Relaxed structures from a DFT study of the Σ41 (540)[001] symmetric tilt grain boundary in fcc Ir

They can include metastable forms and reference structures, such as a clean host or a free molecule. Learned potentials proposed many of the starting structures, and made any amorphous part.

One form of the boundary (Ir158), relaxed in r2SCAN:
158
Lattice="7.69 0 0 -1.9225 12.3099 0 0 0 24.309" pbc="T T T"
Ir 0.007 8.118 0.128
Ir 3.853 8.119 0.129
Ir 0.004 10.825 0.468
Ir 3.852 10.824 0.477
Ir 1.921 1.212 0.92
Ir 5.779 1.211 0.922
Ir 1.927 3.893 1.218
Ir 5.765 3.889 1.218
Ir 1.923 6.594 1.39
Ir 5.775 6.6 1.393
Ir 1.932 9.327 1.577
Ir 5.775 9.347 1.591
Ir 1.928 12.033 2.018
Ir 5.773 12.027 2.01
Ir 0.007 2.358 2.524
Ir 3.844 2.396 2.475
Ir -0.001 5.074 2.676
Ir 3.847 5.079 2.68
Ir 0.002 7.828 2.786
Ir 3.854 7.833 2.786
Ir 0.043 10.532 3.127
Ir 3.832 10.55 3.174
Ir 1.928 0.874 3.701
Ir 5.757 0.896 3.655
Ir 1.93 3.569 4.001
Ir 5.759 3.593 3.999
Ir 1.926 6.321 4.066
Ir 5.768 6.338 4.064
Ir 1.933 8.985 4.155
Ir 5.775 9.04 4.161
Ir 1.943 11.628 4.723
Ir -0.013 2.135 5.364
Ir 3.845 2.088 5.436
Ir -0.002 4.909 5.404
Ir 3.842 4.918 5.405
Ir 0.004 7.626 5.4
Ir 3.846 7.64 5.4
Ir -0.67 11.252 5.459
Ir 4.647 11.511 5.464
Ir 1.917 9.058 6.634
Ir 5.762 9.079 6.635
Ir 1.923 6.34 6.749
Ir 5.765 6.343 6.748
Ir 1.921 3.574 6.794
Ir 5.754 3.582 6.798
Ir 1.915 0.868 7.15
Ir 5.744 0.89 7.187
Ir 0.03 10.511 7.747
Ir 3.81 10.534 7.693
Ir -0.001 7.837 8.01
Ir 3.837 7.843 8.008
Ir -0.005 5.078 8.131
Ir 3.84 5.077 8.134
Ir -0.001 2.36 8.311
Ir 3.829 2.372 8.32
Ir 1.915 12.031 8.761
Ir 5.763 12.036 8.79
Ir 1.924 9.345 9.226
Ir 5.761 9.344 9.228
Ir 1.919 6.596 9.414
Ir 5.76 6.598 9.41
Ir 1.905 3.88 9.574
Ir 5.769 3.874 9.57
Ir 1.921 1.204 9.909
Ir 5.758 1.203 9.912
Ir 0 10.827 10.368
Ir 3.838 10.827 10.352
Ir -0.015 8.12 10.668
Ir 3.851 8.118 10.667
Ir -0.005 5.399 10.854
Ir 3.837 5.399 10.856
Ir -0.006 2.692 11.073
Ir 3.838 2.692 11.059
Ir 3.841 0 11.497
Ir 7.684 0.003 11.477
Ir 1.92 9.621 11.902
Ir 5.762 9.621 11.91
Ir 1.917 6.916 12.105
Ir 5.766 6.915 12.111
Ir 1.915 4.191 12.284
Ir 5.76 4.192 12.283
Ir 1.916 1.486 12.632
Ir 5.763 1.485 12.622
Ir -0.012 11.099 13.077
Ir 3.846 11.098 13.075
Ir 0.002 8.42 13.372
Ir 3.84 8.417 13.372
Ir -0.008 5.71 13.547
Ir 3.845 5.716 13.545
Ir -0.007 2.963 13.745
Ir 3.836 2.983 13.731
Ir -0.006 0.283 14.165
Ir 3.839 0.277 14.172
Ir 1.924 9.914 14.629
Ir 5.76 9.952 14.678
Ir 1.921 7.231 14.835
Ir 5.768 7.236 14.831
Ir 1.914 4.476 14.94
Ir 5.765 4.482 14.94
Ir 1.935 1.76 15.328
Ir 5.724 1.778 15.281
Ir 0.01 11.414 15.809
Ir 3.84 11.436 15.856
Ir -0.001 5.972 16.218
Ir 3.842 5.989 16.221
Ir 0.009 8.717 16.154
Ir 3.838 8.741 16.156
Ir -0.008 3.269 16.316
Ir 3.834 3.325 16.31
Ir 3.825 0.682 16.877
Ir 5.781 10.175 17.518
Ir 1.12 0.799 17.618
Ir 6.437 1.058 17.613
Ir 1.922 4.67 17.554
Ir 5.764 4.684 17.554
Ir 1.925 7.392 17.56
Ir 5.77 7.401 17.558
Ir 1.923 10.222 17.591
Ir 0.006 3.231 18.79
Ir 3.851 3.252 18.789
Ir 0.003 5.967 18.903
Ir 3.845 5.97 18.903
Ir 3.847 8.736 18.948
Ir 0.013 8.728 18.952
Ir 0.024 11.42 19.341
Ir 3.852 11.442 19.304
Ir 1.958 1.776 19.847
Ir 5.737 1.799 19.901
Ir 1.931 4.467 20.163
Ir 5.769 4.473 20.164
Ir 1.927 7.233 20.288
Ir 5.772 7.232 20.286
Ir 1.938 9.938 20.474
Ir 5.768 9.95 20.466
Ir 0.005 0.274 20.944
Ir 3.852 0.279 20.915
Ir 0.006 2.966 21.383
Ir 3.844 2.964 21.381
Ir 0.007 5.712 21.564
Ir 3.848 5.714 21.568
Ir -0.002 8.436 21.724
Ir 3.862 8.43 21.728
Ir 0.01 11.107 22.067
Ir 3.847 11.106 22.064
Ir 1.929 1.483 22.507
Ir 5.768 1.483 22.523
Ir 1.916 4.191 22.822
Ir 5.783 4.19 22.822
Ir 1.931 6.911 23.01
Ir 5.772 6.911 23.008
Ir 1.93 9.618 23.213
Ir 5.773 9.618 23.227
Ir -1.917 12.307 23.631
Ir 3.849 0 23.652
Ir 0.006 2.689 24.064
Ir 3.848 2.689 24.056
Ir 0.002 5.395 24.265
Ir 3.85 5.394 24.259

One form of the boundary (Ir158), relaxed in r2SCAN:
158
Lattice="7.69 0 0 -1.9225 12.3099 0 0 0 24.2743" pbc="T T T"
Ir -0.006 9.345 0.162
Ir 3.861 9.345 0.165
Ir -0.003 12.028 0.628
Ir 3.846 12.032 0.602
Ir 1.933 2.344 1.134
Ir 5.759 2.372 1.09
Ir 1.924 5.076 1.27
Ir 5.765 5.082 1.269
Ir 1.923 7.823 1.369
Ir 5.757 7.861 1.387
Ir 1.941 10.482 1.561
Ir 5.726 10.586 1.836
Ir -0.015 0.871 2.227
Ir 3.906 0.802 2.364
Ir -0.002 3.613 2.596
Ir 3.844 3.58 2.6
Ir -0.005 6.361 2.646
Ir 3.847 6.351 2.649
Ir 0.015 9.08 2.746
Ir 3.824 9.055 2.749
Ir 1.894 2.086 3.987
Ir 5.765 2.189 3.987
Ir 1.922 4.925 3.987
Ir 5.765 4.937 3.987
Ir 1.919 7.656 3.987
Ir 5.768 7.672 3.987
Ir 1.599 10.956 3.987
Ir -0.795 11.61 3.987
Ir 4.177 11.822 3.987
Ir 0.015 9.08 5.229
Ir 3.824 9.055 5.226
Ir -0.005 6.361 5.328
Ir 3.847 6.351 5.325
Ir -0.002 3.613 5.378
Ir 3.844 3.58 5.374
Ir 3.906 0.802 5.61
Ir -0.015 0.871 5.748
Ir 5.726 10.586 6.139
Ir 1.941 10.482 6.414
Ir 1.923 7.823 6.605
Ir 5.757 7.861 6.588
Ir 1.924 5.076 6.704
Ir 5.765 5.082 6.706
Ir 1.933 2.344 6.84
Ir 5.759 2.372 6.885
Ir -0.003 12.028 7.347
Ir 3.846 12.032 7.372
Ir -0.006 9.345 7.812
Ir 3.861 9.345 7.81
Ir -0.014 6.599 7.992
Ir 3.851 6.6 7.994
Ir 0.004 3.875 8.141
Ir 3.84 3.887 8.151
Ir 3.838 1.21 8.419
Ir 0.006 1.21 8.494
Ir 5.771 10.823 8.897
Ir 1.918 10.837 8.982
Ir 1.918 8.121 9.255
Ir 5.773 8.125 9.252
Ir 1.927 5.396 9.423
Ir 5.765 5.4 9.428
Ir 1.924 2.694 9.628
Ir 5.763 2.688 9.623
Ir 1.91 0.004 10.053
Ir 3.858 12.306 10.059
Ir 0.004 9.622 10.489
Ir 3.844 9.616 10.483
Ir 0.002 6.91 10.683
Ir 3.84 6.914 10.689
Ir -0.006 4.185 10.859
Ir 3.85 4.189 10.856
Ir 3.849 1.473 11.13
Ir -0.004 1.487 11.215
Ir 5.761 11.1 11.617
Ir 1.929 11.1 11.693
Ir 1.927 8.423 11.96
Ir 5.764 8.435 11.971
Ir 1.917 5.71 12.118
Ir 5.781 5.71 12.12
Ir 1.906 2.965 12.302
Ir 5.774 2.965 12.299
Ir 1.922 0.278 12.74
Ir 5.771 0.281 12.765
Ir 0.008 9.938 13.227
Ir 3.835 9.966 13.271
Ir 0.002 7.228 13.406
Ir 3.843 7.234 13.407
Ir 0.01 4.449 13.524
Ir 3.844 4.487 13.506
Ir 3.826 1.828 13.698
Ir 0.042 1.724 13.973
Ir 5.783 11.439 14.364
Ir 1.861 11.508 14.501
Ir 1.923 8.73 14.737
Ir 5.769 8.697 14.734
Ir 5.773 5.949 14.783
Ir 1.92 5.959 14.786
Ir 5.752 3.23 14.883
Ir 1.944 3.255 14.886
Ir 1.59 0.488 16.124
Ir 6.563 0.7 16.124
Ir 4.168 1.354 16.124
Ir 0 4.638 16.124
Ir 3.848 4.654 16.124
Ir 0.003 7.373 16.124
Ir 3.846 7.385 16.124
Ir 0.002 10.121 16.124
Ir 3.874 10.223 16.124
Ir 5.752 3.23 17.366
Ir 1.944 3.255 17.363
Ir 5.773 5.949 17.465
Ir 1.92 5.959 17.463
Ir 1.923 8.73 17.511
Ir 5.769 8.697 17.515
Ir 1.861 11.508 17.748
Ir 5.783 11.439 17.885
Ir 0.042 1.724 18.276
Ir 3.826 1.828 18.551
Ir 0.01 4.449 18.725
Ir 3.844 4.487 18.743
Ir 0.002 7.228 18.843
Ir 3.843 7.234 18.841
Ir 0.008 9.938 19.022
Ir 3.835 9.966 18.977
Ir 1.922 0.278 19.509
Ir 5.771 0.281 19.484
Ir 1.906 2.965 19.947
Ir 5.774 2.965 19.949
Ir 1.917 5.71 20.131
Ir 5.781 5.71 20.129
Ir 1.927 8.423 20.288
Ir 5.764 8.435 20.278
Ir 1.929 11.1 20.556
Ir 5.761 11.1 20.631
Ir -0.004 1.487 21.034
Ir 3.849 1.473 21.119
Ir -0.006 4.185 21.39
Ir 3.85 4.189 21.392
Ir 0.002 6.91 21.565
Ir 3.84 6.914 21.56
Ir 0.004 9.622 21.76
Ir 3.844 9.616 21.766
Ir 1.91 0.004 22.196
Ir 3.858 12.306 22.19
Ir 1.924 2.694 22.62
Ir 5.763 2.688 22.626
Ir 1.927 5.396 22.826
Ir 5.765 5.4 22.821
Ir 1.918 8.121 22.993
Ir 5.773 8.125 22.996
Ir 1.918 10.837 23.267
Ir 5.771 10.823 23.352
Ir 0.006 1.21 23.755
Ir 3.838 1.21 23.83
Ir 0.004 3.875 24.108
Ir 3.84 3.887 24.098
Ir -0.014 6.599 24.257
Ir 3.851 6.6 24.255

One form of the boundary (Ir158), relaxed in r2SCAN:
158
Lattice="7.69 0 0 -1.9225 12.3099 0 0 0 24.274" pbc="T T T"
Ir 4.806 11.553 0.002
Ir 2.879 1.969 0.172
Ir 6.733 1.966 0.169
Ir 6.733 4.681 0.443
Ir 2.881 4.67 0.527
Ir 2.877 7.364 0.932
Ir -0.955 7.366 1.005
Ir -0.956 10.042 1.274
Ir 2.88 10.03 1.283
Ir 0.971 0.447 1.436
Ir 4.806 0.443 1.427
Ir 0.971 3.191 1.613
Ir 4.788 3.189 1.614
Ir 0.963 5.876 2.076
Ir 4.807 5.875 2.053
Ir 4.814 8.521 2.538
Ir 0.952 8.504 2.586
Ir 0.958 11.234 2.718
Ir 4.809 11.235 2.719
Ir 2.894 1.702 2.835
Ir 6.729 1.671 2.82
Ir 6.711 4.327 3.011
Ir 2.923 4.43 3.278
Ir 2.9 7.025 3.68
Ir -1.026 6.958 3.819
Ir -0.967 9.736 4.049
Ir 2.89 9.767 4.047
Ir 0.965 0.196 4.097
Ir 4.806 0.206 4.098
Ir 0.95 2.923 4.195
Ir 4.823 2.904 4.199
Ir 2.882 1.491 5.437
Ir 6.733 1.523 5.437
Ir -0.629 4.797 5.437
Ir 1.764 5.446 5.437
Ir 4.481 5.666 5.437
Ir 0.993 8.252 5.437
Ir 4.804 8.34 5.437
Ir 0.96 11.072 5.437
Ir 4.809 11.1 5.437
Ir 0.95 2.923 6.679
Ir 4.823 2.904 6.675
Ir 0.965 0.196 6.777
Ir 4.806 0.206 6.776
Ir -0.967 9.736 6.825
Ir 2.89 9.767 6.827
Ir -1.026 6.958 7.055
Ir 2.9 7.025 7.194
Ir 2.923 4.43 7.596
Ir 6.711 4.327 7.863
Ir 2.894 1.702 8.039
Ir 6.729 1.671 8.054
Ir 0.958 11.234 8.156
Ir 4.809 11.235 8.155
Ir 0.952 8.504 8.288
Ir 4.814 8.521 8.337
Ir 0.963 5.876 8.798
Ir 4.807 5.875 8.821
Ir 0.971 3.191 9.261
Ir 4.788 3.189 9.26
Ir 0.971 0.447 9.438
Ir 4.806 0.443 9.448
Ir -0.956 10.042 9.6
Ir 2.88 10.03 9.591
Ir -0.955 7.366 9.869
Ir 2.877 7.364 9.942
Ir 2.881 4.67 10.348
Ir 6.733 4.681 10.431
Ir 2.879 1.969 10.702
Ir 6.733 1.966 10.705
Ir 0.957 11.553 10.878
Ir 4.806 11.553 10.872
Ir 0.959 8.848 11.077
Ir 4.812 8.843 11.074
Ir 0.973 6.157 11.504
Ir 4.794 6.153 11.507
Ir 0.955 3.466 11.937
Ir 4.808 3.462 11.934
Ir 0.961 0.757 12.139
Ir 4.81 0.757 12.133
Ir -0.965 10.344 12.306
Ir 2.889 10.341 12.309
Ir -0.966 7.629 12.58
Ir 2.887 7.64 12.664
Ir 2.89 4.946 13.069
Ir 6.722 4.944 13.142
Ir 2.888 2.28 13.42
Ir 6.723 2.268 13.411
Ir 0.962 11.867 13.564
Ir 4.797 11.863 13.573
Ir 0.98 9.12 13.751
Ir 4.797 9.119 13.75
Ir 0.961 6.435 14.19
Ir 4.805 6.434 14.213
Ir 0.954 3.789 14.675
Ir 4.816 3.806 14.723
Ir 0.958 1.075 14.856
Ir 4.809 1.076 14.855
Ir -0.961 10.639 14.957
Ir 2.874 10.608 14.972
Ir -0.944 7.983 15.148
Ir 2.844 7.88 15.415
Ir 2.868 5.285 15.817
Ir 6.793 5.352 15.956
Ir 2.877 2.543 16.184
Ir 6.734 2.574 16.186
Ir 0.962 12.104 16.235
Ir 4.803 12.114 16.234
Ir 0.945 9.406 16.336
Ir 4.817 9.387 16.332
Ir 0.958 1.21 17.574
Ir 4.808 1.238 17.574
Ir 0.964 3.97 17.574
Ir 4.774 4.058 17.574
Ir 1.286 6.644 17.574
Ir 4.004 6.864 17.574
Ir 6.396 7.513 17.574
Ir -0.966 10.787 17.574
Ir 2.886 10.819 17.574
Ir 0.945 9.406 18.812
Ir 4.817 9.387 18.816
Ir 0.962 12.104 18.914
Ir 4.803 12.114 18.914
Ir 2.877 2.543 18.964
Ir 6.734 2.574 18.962
Ir 6.793 5.352 19.192
Ir 2.868 5.285 19.331
Ir 2.844 7.88 19.733
Ir -0.944 7.983 20
Ir -0.961 10.639 20.191
Ir 2.874 10.608 20.176
Ir 0.958 1.075 20.292
Ir 4.809 1.076 20.293
Ir 4.816 3.806 20.425
Ir 0.954 3.789 20.474
Ir 4.805 6.434 20.935
Ir 0.961 6.435 20.958
Ir 0.98 9.12 21.397
Ir 4.797 9.119 21.398
Ir 0.962 11.867 21.585
Ir 4.797 11.863 21.575
Ir 2.888 2.28 21.728
Ir 6.723 2.268 21.737
Ir 6.722 4.944 22.006
Ir 2.89 4.946 22.079
Ir 2.887 7.64 22.485
Ir -0.966 7.629 22.568
Ir -0.965 10.344 22.842
Ir 2.889 10.341 22.839
Ir 0.961 0.757 23.009
Ir 4.81 0.757 23.015
Ir 0.955 3.466 23.211
Ir 4.808 3.462 23.214
Ir 0.973 6.157 23.644
Ir 4.794 6.153 23.641
Ir 0.959 8.848 24.071
Ir 4.812 8.843 24.074
Ir 0.957 11.553 24.27

One form of the boundary (Ir80), relaxed in r2SCAN:
80
Lattice="3.845 0 0 1.9225 12.3099 0 0 0 24.5649" pbc="T T T"
Ir 3.845 12.205 0.452
Ir 1.922 2.581 0.861
Ir 1.922 5.266 1.072
Ir 1.922 7.969 1.22
Ir 1.922 10.699 1.453
Ir 3.845 1.087 2.053
Ir 3.845 3.746 2.404
Ir 3.845 6.456 2.495
Ir 3.845 9.21 2.625
Ir 3.845 11.929 3.186
Ir 1.922 2.233 3.699
Ir 1.922 4.986 3.828
Ir 1.922 7.706 3.88
Ir 1.922 10.377 4.003
Ir 3.845 0.704 4.882
Ir 3.845 3.532 5.209
Ir 3.845 6.293 5.209
Ir 3.845 8.993 5.215
Ir 1.922 10.387 6.433
Ir 1.922 2.072 6.605
Ir 1.922 4.955 6.578
Ir 1.922 7.689 6.555
Ir 3.845 11.839 7.409
Ir 3.845 9.174 7.805
Ir 3.845 6.42 7.917
Ir 3.845 3.686 8.014
Ir 3.845 1.069 8.37
Ir 1.922 10.689 8.97
Ir 1.922 7.929 9.213
Ir 1.922 5.203 9.32
Ir 1.922 2.532 9.571
Ir 3.845 12.154 10.066
Ir 3.845 9.445 10.438
Ir 3.845 6.719 10.628
Ir 3.845 4.032 10.811
Ir 3.845 1.348 11.086
Ir 1.922 10.933 11.637
Ir 1.922 8.237 11.911
Ir 1.922 5.544 12.063
Ir 1.922 2.826 12.273
Ir 1.922 0.105 12.734
Ir 3.845 9.729 13.143
Ir 3.845 7.044 13.354
Ir 3.845 4.341 13.502
Ir 3.845 1.611 13.735
Ir 1.922 11.223 14.335
Ir 1.922 8.564 14.686
Ir 1.922 5.854 14.777
Ir 1.922 3.1 14.908
Ir 1.922 0.381 15.469
Ir 3.845 10.077 15.982
Ir 3.845 7.324 16.11
Ir 3.845 4.604 16.162
Ir 3.845 1.933 16.285
Ir 1.922 11.606 17.165
Ir 1.922 3.317 17.498
Ir 1.922 6.017 17.491
Ir 1.922 8.778 17.492
Ir 3.845 1.923 18.715
Ir 3.845 4.62 18.838
Ir 3.845 7.355 18.861
Ir 3.845 10.238 18.888
Ir 1.922 0.471 19.691
Ir 1.922 3.136 20.088
Ir 1.922 5.89 20.2
Ir 1.922 8.624 20.296
Ir 1.922 11.241 20.653
Ir 3.845 1.621 21.252
Ir 3.845 4.381 21.495
Ir 3.845 7.107 21.602
Ir 3.845 9.778 21.853
Ir 1.922 0.156 22.348
Ir 1.922 2.865 22.721
Ir 1.922 5.591 22.91
Ir 1.922 8.278 23.094
Ir 1.922 10.962 23.368
Ir 3.845 1.376 23.92
Ir 3.845 4.073 24.194
Ir 3.845 6.766 24.346
Ir 3.845 9.484 24.555

One form of the boundary (Ir80), relaxed in r2SCAN:
80
Lattice="3.845 0 0 1.9225 12.3099 0 0 0 24.5649" pbc="T T T"
Ir 3.845 9.729 0.018
Ir 1.922 0.105 0.427
Ir 1.922 2.826 0.889
Ir 1.922 5.543 1.098
Ir 1.922 8.237 1.25
Ir 1.922 10.933 1.524
Ir 3.845 1.348 2.076
Ir 3.845 4.031 2.35
Ir 3.845 6.718 2.534
Ir 3.845 9.445 2.723
Ir 3.845 12.154 3.096
Ir 1.922 2.532 3.591
Ir 1.922 5.203 3.842
Ir 1.922 7.929 3.949
Ir 1.922 10.689 4.192
Ir 3.845 1.069 4.791
Ir 3.845 3.686 5.148
Ir 3.845 6.42 5.244
Ir 3.845 9.174 5.356
Ir 3.845 11.838 5.753
Ir 1.922 2.072 6.556
Ir 1.922 4.955 6.583
Ir 1.922 7.689 6.606
Ir 1.922 10.386 6.729
Ir 3.845 8.993 7.946
Ir 3.845 3.532 7.952
Ir 3.845 6.293 7.953
Ir 3.845 0.704 8.279
Ir 1.922 10.377 9.158
Ir 1.922 4.986 9.334
Ir 1.922 7.706 9.282
Ir 1.922 2.234 9.463
Ir 3.845 11.929 9.975
Ir 3.845 9.21 10.536
Ir 3.845 6.456 10.667
Ir 3.845 3.746 10.758
Ir 3.845 1.087 11.109
Ir 1.922 10.699 11.709
Ir 1.922 7.969 11.942
Ir 1.922 5.267 12.09
Ir 1.922 2.581 12.301
Ir 3.845 12.205 12.71
Ir 3.845 9.484 13.171
Ir 3.845 6.767 13.381
Ir 3.845 4.073 13.532
Ir 3.845 1.377 13.807
Ir 1.922 10.962 14.358
Ir 1.922 8.279 14.633
Ir 1.922 5.592 14.816
Ir 1.922 2.865 15.006
Ir 1.922 0.156 15.378
Ir 3.845 9.778 15.873
Ir 3.845 7.107 16.124
Ir 3.845 4.381 16.231
Ir 3.845 1.621 16.474
Ir 1.922 11.241 17.074
Ir 1.922 8.624 17.43
Ir 1.922 5.89 17.527
Ir 1.922 3.136 17.639
Ir 1.922 0.472 18.035
Ir 3.845 10.238 18.839
Ir 3.845 4.621 18.889
Ir 3.845 7.355 18.866
Ir 3.845 1.924 19.011
Ir 1.922 3.317 20.229
Ir 1.922 6.017 20.235
Ir 1.922 8.778 20.235
Ir 1.922 11.606 20.562
Ir 3.845 1.933 21.441
Ir 3.845 4.604 21.564
Ir 3.845 7.324 21.616
Ir 3.845 10.076 21.745
Ir 1.922 0.381 22.258
Ir 1.922 3.1 22.818
Ir 1.922 5.854 22.949
Ir 1.922 8.564 23.04
Ir 1.922 11.223 23.391
Ir 3.845 1.611 23.991
Ir 3.845 4.341 24.224
Ir 3.845 7.043 24.372

One form of the boundary (Ir84), relaxed in r2SCAN:
84
Lattice="3.845 0 0 1.9225 12.3099 0 0 0 25.8708" pbc="T T T"
Ir 2.884 1.786 0.182
Ir 2.884 4.492 0.411
Ir 2.884 7.275 0.651
Ir 2.884 9.961 1.141
Ir 0.961 0.282 1.503
Ir 0.961 2.973 1.657
Ir 0.961 5.744 1.809
Ir 4.806 8.481 2.303
Ir 4.806 11.089 2.816
Ir 2.884 1.503 2.969
Ir 2.884 4.227 3.047
Ir 2.884 6.923 3.171
Ir 2.884 9.571 4.001
Ir 0.961 0.052 4.364
Ir 0.961 2.808 4.375
Ir 0.961 5.52 4.377
Ir 2.884 6.938 5.585
Ir 2.884 4.21 5.708
Ir 2.884 1.463 5.752
Ir 4.806 10.925 5.751
Ir 4.806 8.412 6.555
Ir 0.961 5.715 6.943
Ir 0.961 2.936 7.092
Ir 0.961 0.222 7.222
Ir 2.884 9.948 7.609
Ir 2.884 7.259 8.103
Ir 2.884 4.448 8.34
Ir 2.884 1.725 8.531
Ir 4.806 11.408 8.852
Ir 4.806 8.75 9.199
Ir 0.961 5.991 9.535
Ir 0.961 3.229 9.813
Ir 0.961 0.568 10.075
Ir 2.884 10.232 10.371
Ir 2.884 7.524 10.723
Ir 2.884 4.75 10.974
Ir 2.884 2.047 11.324
Ir 4.806 11.713 11.621
Ir 4.806 9.037 11.878
Ir 4.806 6.282 12.148
Ir 0.961 3.533 12.51
Ir 0.961 0.872 12.863
Ir 2.884 10.524 13.117
Ir 2.884 7.818 13.346
Ir 2.884 5.035 13.587
Ir 2.884 2.349 14.076
Ir 4.806 12.028 14.438
Ir 4.806 9.337 14.592
Ir 4.806 6.566 14.744
Ir 0.961 3.828 15.238
Ir 0.961 1.22 15.751
Ir 2.884 10.807 15.905
Ir 2.884 8.083 15.982
Ir 2.884 5.387 16.106
Ir 2.884 2.739 16.936
Ir 4.806 6.79 17.312
Ir 4.806 9.502 17.31
Ir 4.806 12.258 17.299
Ir 2.884 5.372 18.52
Ir 2.884 8.1 18.644
Ir 0.961 1.385 18.687
Ir 2.884 10.847 18.687
Ir 0.961 3.898 19.49
Ir 4.806 6.595 19.879
Ir 4.806 9.374 20.027
Ir 4.806 12.088 20.158
Ir 2.884 2.362 20.544
Ir 2.884 5.051 21.038
Ir 2.884 7.862 21.275
Ir 2.884 10.585 21.467
Ir 0.961 0.902 21.788
Ir 0.961 3.56 22.135
Ir 4.806 6.319 22.47
Ir 4.806 9.081 22.748
Ir 4.806 11.741 23.011
Ir 2.884 2.078 23.306
Ir 2.884 4.786 23.658
Ir 2.884 7.56 23.909
Ir 2.884 10.263 24.26
Ir 0.961 0.597 24.557
Ir 0.961 3.272 24.814
Ir 0.961 6.028 25.083
Ir 4.806 8.777 25.445
Ir 4.806 11.438 25.799

One form of the boundary (Ir162), relaxed in r2SCAN:
162
Lattice="7.69 0 0 1.9225 12.3099 0 0 0 24.8503" pbc="T T T"
Ir 2.888 10.221 0.194
Ir 6.726 10.22 0.186
Ir 0.961 0.592 0.377
Ir 4.806 0.591 0.381
Ir 0.953 3.293 0.606
Ir 4.814 3.292 0.595
Ir 0.956 6.022 1.001
Ir 4.812 6.031 0.969
Ir 4.811 8.727 1.431
Ir 8.644 8.728 1.404
Ir 4.812 11.402 1.675
Ir 8.65 11.391 1.685
Ir 2.882 1.782 1.834
Ir 6.735 1.782 1.837
Ir 2.868 4.524 2.058
Ir 6.734 4.527 2.064
Ir 2.89 7.231 2.552
Ir 6.726 7.231 2.577
Ir 2.893 9.898 2.955
Ir 6.72 9.86 3.013
Ir 0.964 0.276 3.127
Ir 4.806 0.267 3.127
Ir 4.805 3.002 3.248
Ir 0.967 3.029 3.263
Ir 4.776 5.658 3.513
Ir 1.007 5.759 3.718
Ir 8.683 8.391 4.131
Ir 4.748 8.34 4.249
Ir 2.881 1.527 4.52
Ir 6.732 1.536 4.518
Ir 4.807 11.095 4.468
Ir 8.657 11.12 4.464
Ir 2.895 4.21 4.636
Ir 6.722 4.234 4.632
Ir 0.962 0.129 5.868
Ir 4.81 0.108 5.868
Ir 0.96 2.844 5.868
Ir 4.806 2.818 5.868
Ir 5.271 6.23 5.868
Ir 7.615 6.788 5.868
Ir 2.641 7.033 5.868
Ir 6.758 9.627 5.868
Ir 2.89 9.714 5.868
Ir 2.895 4.21 7.1
Ir 6.722 4.234 7.103
Ir 2.881 1.527 7.216
Ir 6.732 1.536 7.217
Ir 4.807 11.095 7.267
Ir 8.657 11.12 7.271
Ir 4.748 8.34 7.487
Ir 8.683 8.391 7.604
Ir 1.007 5.759 8.018
Ir 4.776 5.658 8.223
Ir 0.967 3.029 8.473
Ir 4.805 3.002 8.487
Ir 0.964 0.276 8.609
Ir 4.806 0.267 8.608
Ir 6.72 9.86 8.723
Ir 2.893 9.898 8.781
Ir 2.89 7.231 9.184
Ir 6.726 7.231 9.158
Ir 2.868 4.524 9.677
Ir 6.734 4.527 9.672
Ir 2.882 1.782 9.901
Ir 6.735 1.782 9.899
Ir 4.812 11.402 10.06
Ir 8.65 11.391 10.051
Ir 4.811 8.727 10.305
Ir 8.644 8.728 10.332
Ir 0.956 6.022 10.735
Ir 4.812 6.031 10.766
Ir 0.953 3.293 11.129
Ir 4.814 3.292 11.14
Ir 0.961 0.592 11.358
Ir 4.806 0.591 11.355
Ir 2.888 10.221 11.541
Ir 6.726 10.22 11.549
Ir 2.878 7.52 11.841
Ir 6.734 7.527 11.841
Ir 2.879 4.783 12.319
Ir 6.734 4.79 12.32
Ir 2.887 2.09 12.612
Ir 6.724 2.089 12.619
Ir 4.807 11.718 12.806
Ir 8.652 11.717 12.803
Ir 4.799 9.018 13.021
Ir 8.66 9.017 13.032
Ir 4.8 6.279 13.394
Ir 8.657 6.288 13.426
Ir 0.969 3.582 13.829
Ir 4.801 3.583 13.856
Ir 0.963 0.919 14.11
Ir 4.8 0.908 14.1
Ir 2.877 10.528 14.262
Ir 6.731 10.528 14.259
Ir 2.878 7.783 14.489
Ir 6.744 7.786 14.483
Ir 2.886 5.079 15.002
Ir 6.723 5.079 14.977
Ir 2.893 2.45 15.438
Ir 6.72 2.412 15.38
Ir 4.807 12.043 15.552
Ir 8.648 12.034 15.552
Ir 4.808 9.308 15.674
Ir 8.645 9.281 15.688
Ir 4.836 6.652 15.938
Ir 8.605 6.551 16.143
Ir 0.93 3.919 16.556
Ir 4.864 3.97 16.674
Ir 0.955 1.19 16.889
Ir 4.805 1.215 16.894
Ir 2.881 10.774 16.943
Ir 6.732 10.783 16.945
Ir 2.891 8.076 17.057
Ir 6.718 8.1 17.061
Ir 6.723 2.596 18.293
Ir 2.855 2.683 18.293
Ir 6.971 5.277 18.293
Ir 1.998 5.522 18.293
Ir 4.341 6.08 18.293
Ir 4.806 9.492 18.293
Ir 8.652 9.466 18.293
Ir 4.803 12.202 18.293
Ir 8.65 12.181 18.293
Ir 2.891 8.076 19.528
Ir 6.718 8.1 19.525
Ir 2.881 10.774 19.643
Ir 6.732 10.783 19.641
Ir 0.955 1.19 19.696
Ir 4.805 1.215 19.692
Ir 4.864 3.97 19.912
Ir 0.93 3.919 20.029
Ir 8.605 6.551 20.443
Ir 4.836 6.652 20.648
Ir 4.808 9.308 20.912
Ir 8.645 9.281 20.898
Ir 4.807 12.043 21.033
Ir 8.648 12.034 21.034
Ir 2.893 2.45 21.148
Ir 6.72 2.412 21.206
Ir 2.886 5.079 21.583
Ir 6.723 5.079 21.609
Ir 2.878 7.783 22.097
Ir 6.744 7.786 22.102
Ir 2.877 10.528 22.324
Ir 6.731 10.528 22.327
Ir 0.963 0.919 22.476
Ir 4.8 0.908 22.486
Ir 4.801 3.583 22.73
Ir 0.969 3.582 22.757
Ir 4.8 6.279 23.191
Ir 8.657 6.288 23.16
Ir 4.799 9.018 23.565
Ir 8.66 9.017 23.554
Ir 4.807 11.718 23.78
Ir 8.652 11.717 23.783
Ir 2.887 2.09 23.974
Ir 6.724 2.089 23.967
Ir 2.879 4.783 24.267
Ir 6.734 4.79 24.266
Ir 2.878 7.52 24.745
Ir 6.734 7.527 24.744
